Relaxed point defects in CuAlO2 (R-3m)

Each is one defect in a periodic cell, named by the atoms that it adds and removes. Nearby atoms may have rearranged, and its site needn't be the most stable one. Unless it was free, the lattice is the bulk crystal's, which may come from another functional.

One interstitial Cd atom (Al20CdCu20O40), loosely relaxed in r2SCAN:
81
Lattice="0 9.8551 0 7.1123 4.1063 -5.6476 -7.1123 4.1063 -5.6476" pbc="T T T"
O -1.419 10.706 -9.454
O 0.028 8.202 -9.45
O 1.43 10.677 -9.416
O -0.018 13.142 -9.422
O -1.414 15.589 -9.434
O 1.409 15.603 -9.42
Al -1.418 7.391 -8.495
Al 1.417 7.382 -8.455
Al -2.847 9.863 -8.497
Al 0.008 9.858 -8.507
Al -1.429 12.317 -8.459
Al -2.849 14.776 -8.486
Al -0.011 14.785 -8.454
Al 2.846 9.843 -8.443
Al 1.416 12.32 -8.444
Al 2.836 14.779 -8.442
O -2.852 6.532 -7.561
O -4.312 9.056 -7.561
O -1.389 9.059 -7.601
O -0.013 6.577 -7.51
O 2.835 6.562 -7.5
O 1.438 9.024 -7.502
O 4.263 8.99 -7.482
O -2.846 11.489 -7.511
O 0.003 11.511 -7.503
O 2.834 11.488 -7.474
O -4.267 13.947 -7.497
O -1.427 13.951 -7.496
O 1.39 13.978 -7.483
O 4.254 13.966 -7.471
Cu 5.69 6.581 -5.651
Cd -2.721 8.27 -5.695
Cu -7.085 4.118 -5.643
Cu 1.39 4.142 -5.638
Cu 4.251 4.107 -5.633
Cu -2.914 5.888 -5.624
Cu -5.629 6.607 -5.637
Cu -0.08 6.624 -5.639
Cu 2.843 6.576 -5.647
Cu 1.611 8.985 -5.635
Cu 4.268 8.999 -5.63
Cu 6.959 9.014 -5.635
Cu -4.876 9.327 -5.617
Cu -0.691 9.472 -5.63
Cu -2.839 11.389 -5.635
Cu 2.838 11.488 -5.631
Cu 5.688 11.485 -5.628
Cu -5.766 11.588 -5.635
Cu 0.09 11.677 -5.637
Cu -4.343 13.824 -5.638
Cu -1.371 13.869 -5.636
O -4.272 4.08 -3.777
O -1.427 4.082 -3.774
O 1.394 4.099 -3.791
O 4.256 4.101 -3.792
O -0.016 6.568 -3.766
O 2.837 6.589 -3.796
O 1.437 9.029 -3.772
O 4.264 9.033 -3.773
O -2.851 11.479 -3.761
O 0.009 11.504 -3.772
O 2.826 11.482 -3.787
O -2.853 6.513 -3.707
O -4.317 9.05 -3.705
O -1.392 9.048 -3.675
Al -2.85 3.262 -2.819
Al -0.002 3.278 -2.803
Al 2.833 3.283 -2.833
Al -1.432 5.736 -2.798
Al 1.408 5.752 -2.848
Al -2.848 8.207 -2.755
Al -0.004 8.211 -2.795
Al 2.845 8.206 -2.808
Al -1.423 10.669 -2.792
Al 1.426 10.675 -2.809
O -1.422 2.454 -1.854
O 1.428 2.469 -1.857
O -0.019 4.919 -1.851
O 1.414 7.395 -1.851
O -1.423 7.373 -1.821
O 0.032 9.872 -1.835

One interstitial Cd atom (Al38CdCu38O76, charge +2), relaxed in r2SCAN:
153
Lattice="-9.9572 -7.3913 0 1.4225 -12.3188 0 -1.4225 -5.7488 11.2953" pbc="T T T"
Cu -7.119 -17.248 0.003
Cu -8.535 -14.781 0
Cu -5.692 -14.781 0.001
Cu -7.11 -12.319 0
Cu -4.268 -12.316 0
Cu -1.422 -12.314 0
Cu 1.419 -12.319 0
Cu -8.535 -9.856 0.003
Cu -0.001 -9.854 0.001
Cu -2.843 -9.85 0.005
Cu -1.421 -7.39 0.001
Cu -5.693 -4.926 0.003
Cu -2.841 -4.928 0.001
Cu 0.005 -4.93 0.004
Cu -1.419 -2.464 -0.001
O -8.534 -19.708 1.866
O -7.113 -17.247 1.867
O -4.268 -17.246 1.872
O -8.535 -14.782 1.863
O -5.69 -14.781 1.865
O -2.845 -14.784 1.855
O -7.112 -12.316 1.866
O -4.269 -12.317 1.866
O -1.423 -12.318 1.862
O -8.535 -9.855 1.872
O -5.691 -9.854 1.864
O -2.845 -9.855 1.873
O -0.001 -9.856 1.865
O -7.113 -7.391 1.863
O -4.267 -7.391 1.864
O -1.423 -7.391 1.866
O -2.844 -4.929 1.866
O 0 -4.928 1.867
O -1.421 -2.464 1.862
Al -5.691 -8.211 2.745
Al -8.537 -18.065 2.823
Al -5.698 -18.06 2.816
Al -7.116 -15.6 2.815
Al -4.267 -15.597 2.818
Al -8.536 -13.145 2.816
Al -5.692 -13.141 2.824
Al -2.845 -13.146 2.812
Al -0.004 -13.138 2.813
Al -9.962 -10.68 2.821
Al -7.115 -10.686 2.816
Al -4.266 -10.686 2.816
Al -1.417 -10.679 2.82
Al -8.546 -8.209 2.816
Al -2.834 -8.209 2.817
Al 0.005 -8.212 2.815
Al -4.26 -5.741 2.816
Al -1.42 -5.749 2.823
Al -2.841 -3.282 2.812
O -7.107 -18.892 3.791
O -8.532 -16.424 3.79
O -5.695 -16.413 3.793
O -2.839 -16.413 3.792
O -7.113 -13.959 3.79
O -4.267 -13.959 3.788
O -1.423 -13.961 3.787
O -8.542 -11.508 3.795
O -5.69 -11.489 3.793
O -2.837 -11.509 3.792
O 0.002 -11.5 3.79
O -9.97 -9.034 3.794
O -7.122 -9.038 3.801
O -4.258 -9.038 3.801
O -1.41 -9.034 3.795
O -5.69 -6.557 3.801
O -2.851 -6.573 3.792
O 0 -6.573 3.79
O -1.425 -4.107 3.789
Cu -8.7 -21.337 5.649
Cu -7.125 -18.88 5.646
Cu -4.274 -18.162 5.634
Cu -8.524 -16.419 5.647
Cu -5.786 -16.287 5.649
Cu -2.747 -16.294 5.648
Cu -9.957 -13.97 5.647
Cu -7.122 -13.956 5.647
Cu -4.27 -13.957 5.647
Cu -1.423 -13.962 5.646
Cu -2.766 -11.653 5.648
Cu -8.612 -11.644 5.65
Cu -5.691 -11.508 5.647
Cu 0.006 -11.497 5.648
Cu -7.748 -9.392 5.633
Cu -3.613 -9.41 5.632
Cu -2.832 -6.562 5.646
Cu -1.424 -4.11 5.647
Cu -1.246 -9.018 5.65
Cd -5.675 -8.222 5.686
O -8.548 -21.353 7.505
O -9.953 -18.888 7.507
O -7.107 -18.889 7.5
O -4.268 -18.873 7.481
O -8.532 -16.424 7.505
O -5.694 -16.411 7.504
O -2.841 -16.412 7.504
O -0.003 -16.425 7.505
O -9.96 -13.962 7.505
O -7.114 -13.956 7.505
O -4.267 -13.956 7.505
O -1.423 -13.959 7.505
O -8.545 -11.505 7.505
O -5.691 -11.488 7.501
O -2.834 -11.505 7.505
O -7.125 -9.04 7.481
O -4.255 -9.039 7.481
O -1.408 -9.034 7.506
O -2.849 -6.572 7.5
Al -7.129 -22.181 8.49
Al -8.538 -19.708 8.474
Al -5.708 -19.698 8.488
Al -9.948 -17.247 8.481
Al -7.113 -17.24 8.473
Al -4.267 -17.226 8.49
Al -1.421 -17.241 8.473
Al -8.535 -14.781 8.474
Al -5.691 -14.772 8.478
Al -2.845 -14.774 8.48
Al -0.007 -14.785 8.481
Al -9.966 -12.323 8.479
Al -7.116 -12.32 8.472
Al -4.264 -12.319 8.471
Al -1.415 -12.32 8.482
Al -5.69 -9.873 8.491
Al -2.828 -9.862 8.49
Al -4.249 -7.379 8.49
Al -1.417 -7.391 8.475
O -8.54 -22.998 9.433
O -9.955 -20.532 9.432
O -7.113 -20.535 9.427
O -8.526 -18.069 9.43
O -5.685 -18.062 9.426
O -2.849 -18.063 9.427
O -9.955 -15.603 9.433
O -7.111 -15.599 9.428
O -4.268 -15.596 9.434
O -1.426 -15.603 9.433
O -8.538 -13.139 9.428
O -5.691 -13.13 9.426
O -2.844 -13.136 9.432
O -7.118 -10.672 9.428
O -4.261 -10.673 9.427
O -1.415 -10.676 9.434
O -5.69 -8.21 9.398
O -2.844 -8.217 9.427
O -1.429 -5.752 9.43
Cu -4.269 -20.529 11.282
Cu -7.113 -15.606 11.29
Cu -8.543 -13.138 11.289
Cu -5.685 -13.133 11.289

One interstitial Cd atom (Al38CdCu38O76, charge +1, atomic moments summing to 0.8 μB), relaxed in r2SCAN:
153
Lattice="-9.9572 -7.3913 0 1.4225 -12.3188 0 -1.4225 -5.7488 11.2953" pbc="T T T"
Cu -8.525 -19.703 0.007
Cu -8.531 -14.783 -0.001
Cu -5.691 -14.782 -0.001
Cu -2.849 -14.786 0.013
Cu -4.278 -12.319 0.002
Cu -1.421 -12.316 0.014
Cu -8.534 -9.856 0.001
Cu 0.003 -9.855 0.001
Cu -1.418 -2.465 0.013
O -1.402 -7.395 1.847
O -8.539 -19.711 1.867
O -7.117 -17.246 1.858
O -4.271 -17.235 1.852
O -8.529 -14.784 1.861
O -5.689 -14.783 1.862
O -2.843 -14.782 1.872
O -7.112 -12.323 1.861
O -4.266 -12.327 1.863
O -1.42 -12.322 1.872
O -8.536 -9.855 1.865
O -5.701 -9.868 1.852
O -2.836 -9.868 1.851
O 0.002 -9.858 1.865
O -7.127 -7.395 1.853
O -4.27 -7.394 1.866
O -2.835 -4.91 1.853
O 0.008 -4.924 1.859
O -1.419 -2.458 1.871
Al -8.539 -18.067 2.817
Al -5.699 -18.063 2.794
Al -7.114 -15.605 2.814
Al -4.266 -15.603 2.823
Al -1.419 -15.6 2.825
Al -8.528 -13.139 2.813
Al -5.689 -13.147 2.814
Al -2.843 -13.145 2.822
Al 0.001 -13.139 2.827
Al -9.951 -10.672 2.818
Al -7.115 -10.68 2.819
Al -4.267 -10.689 2.795
Al -1.42 -10.678 2.822
Al -8.538 -8.214 2.821
Al -5.704 -8.222 2.801
Al -2.829 -8.221 2.792
Al 0.006 -8.216 2.819
Al -4.265 -5.734 2.794
Al -1.408 -5.743 2.792
O -2.811 -6.552 3.744
O -7.127 -18.888 3.786
O -8.533 -16.426 3.787
O -5.698 -16.417 3.785
O -2.842 -16.431 3.785
O -7.11 -13.964 3.786
O -4.267 -13.964 3.789
O -1.421 -13.962 3.794
O -8.532 -11.499 3.788
O -5.697 -11.513 3.785
O -2.84 -11.508 3.787
O -0.001 -11.496 3.792
O -4.271 -9.072 3.76
O -9.953 -9.032 3.792
O -7.111 -9.034 3.787
O -1.424 -9.032 3.783
O -5.723 -6.556 3.761
O 0.022 -6.572 3.784
O -1.409 -4.091 3.789
Cu -8.524 -21.335 5.65
Cu -7.266 -18.898 5.645
Cu -2.835 -16.46 5.649
Cu -8.542 -16.43 5.646
Cu -5.748 -16.314 5.644
Cu -9.765 -13.995 5.644
Cu -7.102 -13.968 5.645
Cu -4.26 -13.975 5.646
Cu -1.418 -13.964 5.649
Cu -5.779 -11.631 5.643
Cu -2.77 -11.603 5.645
Cu -8.528 -11.489 5.646
Cu -0.012 -11.495 5.649
Cu -1.442 -9.014 5.649
Cd -4.166 -7.346 5.587
Cu -1.34 -3.916 5.647
Cu -4.876 -18.591 5.661
Cu -4.32 -9.721 5.66
Cu -7.092 -9.023 5.65
Cu -2.128 -6.142 5.673
O -8.533 -21.347 7.507
O -9.962 -18.89 7.506
O -7.131 -18.887 7.505
O -4.303 -18.874 7.542
O -8.54 -16.424 7.504
O -5.701 -16.416 7.504
O -2.842 -16.436 7.513
O 0.014 -16.408 7.506
O -9.938 -13.96 7.504
O -7.111 -13.964 7.503
O -4.266 -13.969 7.502
O -1.418 -13.966 7.505
O -8.529 -11.495 7.504
O -5.696 -11.516 7.502
O -2.839 -11.514 7.503
O -4.271 -9.073 7.541
O -7.106 -9.03 7.512
O -1.43 -9.03 7.514
O -2.813 -6.552 7.558
Al -8.541 -19.708 8.479
Al -5.698 -19.709 8.489
Al -9.962 -17.246 8.469
Al -7.122 -17.243 8.475
Al -4.273 -17.244 8.486
Al -1.417 -17.243 8.493
Al -8.532 -14.784 8.478
Al -5.691 -14.782 8.475
Al -2.842 -14.79 8.467
Al 0.005 -14.777 8.48
Al -9.947 -12.313 8.475
Al -7.112 -12.323 8.476
Al -4.267 -12.331 8.472
Al -1.421 -12.325 8.476
Al -8.531 -9.851 8.469
Al -5.691 -9.863 8.488
Al -2.845 -9.864 8.486
Al -4.269 -7.393 8.537
Al -1.417 -7.391 8.492
O -8.526 -22.988 9.429
O -9.957 -20.531 9.432
O -7.116 -20.53 9.431
O -8.543 -18.065 9.43
O -5.712 -18.057 9.439
O -9.954 -15.605 9.432
O -7.115 -15.601 9.428
O -4.269 -15.604 9.427
O -1.418 -15.603 9.432
O -2.843 -13.151 9.424
O -8.528 -13.139 9.428
O -5.69 -13.147 9.429
O -7.113 -10.68 9.426
O -4.269 -10.703 9.436
O -1.423 -10.682 9.429
O -5.696 -8.216 9.449
O -1.397 -5.735 9.443
O -2.849 -18.064 9.452
O -2.843 -8.22 9.451
Cu -8.534 -22.991 11.29
Cu -8.54 -18.068 11.293
Cu -7.12 -15.608 11.288
Cu -4.262 -15.61 11.287
Cu -8.54 -13.143 11.288
Cu -5.691 -13.144 11.292
Cu -2.834 -13.149 11.283
Cu -7.114 -10.671 11.288
Cu -4.264 -10.682 11.292
Cu -1.417 -10.677 11.291
